Relaxed crystal structures

NaRu3O8 (P-3m1), relaxed in r2SCAN:
{"group": "P-3m1", "cell": {"a": 5.996, "c": 4.813}, "sites": [["Ru", "3e", 0.5, 0, 0], ["Na", "1b", 0, 0, 0.5], ["O", "2d", "1/3", "2/3", 0.7855], ["O", "6i", 0.1814, 0.8186, 0.2024]]}

Fe3ReO8 (P1), relaxed in r2SCAN:
{"group": "P1", "cell": {"a": 6.123, "b": 6.201, "c": 6.933, "alpha": 103.13, "beta": 93.14, "gamma": 116.43}, "sites": [["Fe", "1a", 0, 0, 0], ["Fe", "1a", 0.1006, 0.5733, 0.1092], ["Fe", "1a", 0.549, 0.4649, 0.9741], ["Re", "1a", 0.1797, 0.0244, 0.5267], ["O", "1a", 0.0831, 0.1274, 0.346], ["O", "1a", 0.1651, 0.8245, 0.9998], ["O", "1a", 0.2195, 0.7688, 0.4045], ["O", "1a", 0.2281, 0.3474, 0.0306], ["O", "1a", 0.4555, 0.2646, 0.6791], ["O", "1a", 0.6743, 0.7983, 0.9983], ["O", "1a", 0.772, 0.399, 0.0875], ["O", "1a", 0.9575, 0.9382, 0.6769]]}

Ti3TcO8 (C222), relaxed in r2SCAN:
{"group": "C222", "cell": {"a": 5.415, "b": 9.518, "c": 5.415}, "sites": [["Tc", "2a", 0, 0, 0], ["Ti", "2c", 0.5, 0, 0.5], ["Ti", "4k", 0.25, 0.25, 0.7465], ["O", "4g", 0, 0.2113, 0], ["O", "4h", 0, 0.7092, 0.5], ["O", "8l", 0.2535, 0.0417, 0.7462]]}

RbCr3O8 (P-3), relaxed in r2SCAN:
{"group": "P-3", "cell": {"a": 5.195, "c": 7.752}, "sites": [["Cr", "1a", 0, 0, 0], ["Cr", "2d", "1/3", "2/3", 0.2145], ["Rb", "1b", 0, 0, 0.5], ["O", "2d", "1/3", "2/3", 0.4211], ["O", "6g", 0.2541, 0.3319, 0.1481]]}

Cr3ReO8 (P-3m1), relaxed in r2SCAN:
{"group": "P-3m1", "cell": {"a": 5.681, "c": 4.304}, "sites": [["Cr", "3e", 0.5, 0, 0], ["Re", "1b", 0, 0, 0.5], ["O", "2d", "1/3", "2/3", 0.7818], ["O", "6i", 0.1591, 0.8409, 0.2503]]}

Cr3ReO8 (P-3m1), relaxed in HSE06:
{"group": "P-3m1", "cell": {"a": 5.717, "c": 4.287}, "sites": [["Cr", "3e", 0.5, 0, 0], ["Re", "1b", 0, 0, 0.5], ["O", "2d", "1/3", "2/3", 0.7876], ["O", "6i", 0.156, 0.844, 0.2534]]}

Fe3ReO8 (C2), relaxed in r2SCAN:
{"group": "C2", "cell": {"a": 10.079, "b": 5.81, "c": 4.436, "beta": 90.52}, "sites": [["Fe", "2a", 0, 0, 0], ["Fe", "4c", 0.2457, 0.2246, 0.0404], ["Re", "2b", 0, 0.4947, 0.5], ["O", "4c", 0.077, 0.7041, 0.2576], ["O", "4c", 0.0784, 0.2392, 0.2611], ["O", "4c", 0.1531, 0.4726, 0.7422], ["O", "4c", 0.1669, 0.9771, 0.8121]]}

HfTc3O8 (Cm), relaxed in r2SCAN:
{"group": "Cm", "cell": {"a": 9.715, "b": 5.945, "c": 4.726, "beta": 90.14}, "sites": [["Hf", "2a", 0, 0, 0], ["Tc", "2a", 0.4637, 0, 0.5132], ["Tc", "4b", 0.2464, 0.2466, 0.5182], ["O", "2a", 0.1599, 0, 0.2865], ["O", "2a", 0.3058, 0, 0.7806], ["O", "2a", 0.6517, 0, 0.317], ["O", "2a", 0.8246, 0, 0.7463], ["O", "4b", 0.0666, 0.2606, 0.7408], ["O", "4b", 0.4053, 0.2525, 0.2569]]}

Mn3ReO8 (P-3m1), relaxed in r2SCAN:
{"group": "P-3m1", "cell": {"a": 5.713, "c": 4.385}, "sites": [["Mn", "3e", 0.5, 0, 0], ["Re", "1b", 0, 0, 0.5], ["O", "2d", "1/3", "2/3", 0.8034], ["O", "6i", 0.158, 0.842, 0.2534]]}

Mn3SiO8 (P-3m1), relaxed in r2SCAN:
{"group": "P-3m1", "cell": {"a": 5.454, "c": 4.085}, "sites": [["Mn", "3e", 0.5, 0, 0], ["Si", "1b", 0, 0, 0.5], ["O", "2d", "1/3", "2/3", 0.7715], ["O", "6i", 0.1617, 0.8383, 0.2573]]}

Fe3TcO8 (C2), relaxed in r2SCAN:
{"group": "C2", "cell": {"a": 10.05, "b": 5.764, "c": 4.405, "beta": 90.97}, "sites": [["Fe", "2a", 0, 0, 0], ["Fe", "4c", 0.2438, 0.2299, 0.0377], ["Tc", "2b", 0, 0.5018, 0.5], ["O", "4c", 0.0776, 0.7111, 0.257], ["O", "4c", 0.0792, 0.2402, 0.2593], ["O", "4c", 0.155, 0.4785, 0.7466], ["O", "4c", 0.1666, 0.9803, 0.8068]]}

Fe3ReO8 (P1), relaxed in HSE06:
{"group": "P1", "cell": {"a": 6.093, "b": 5.491, "c": 7.185, "alpha": 106.66, "beta": 85.23, "gamma": 119.38}, "sites": [["Fe", "1a", 0, 0, 0], ["Fe", "1a", 0.1406, 0.6083, 0.1042], ["Fe", "1a", 0.5775, 0.2994, 1.0117], ["Re", "1a", 0.2643, -0.1673, 0.6267], ["O", "1a", 0.2674, 0.5224, 0.6123], ["O", "1a", 0.2957, 0.8857, 0.9617], ["O", "1a", 0.2444, 0.8217, 0.3838], ["O", "1a", 0.3053, 0.3805, 0.0708], ["O", "1a", 0.5464, 0.158, 0.7162], ["O", "1a", 0.8455, 0.6871, 1.0999], ["O", "1a", 0.834, 0.2173, 0.0555], ["O", "1a", 0.9866, 0.8371, 0.7094]]}
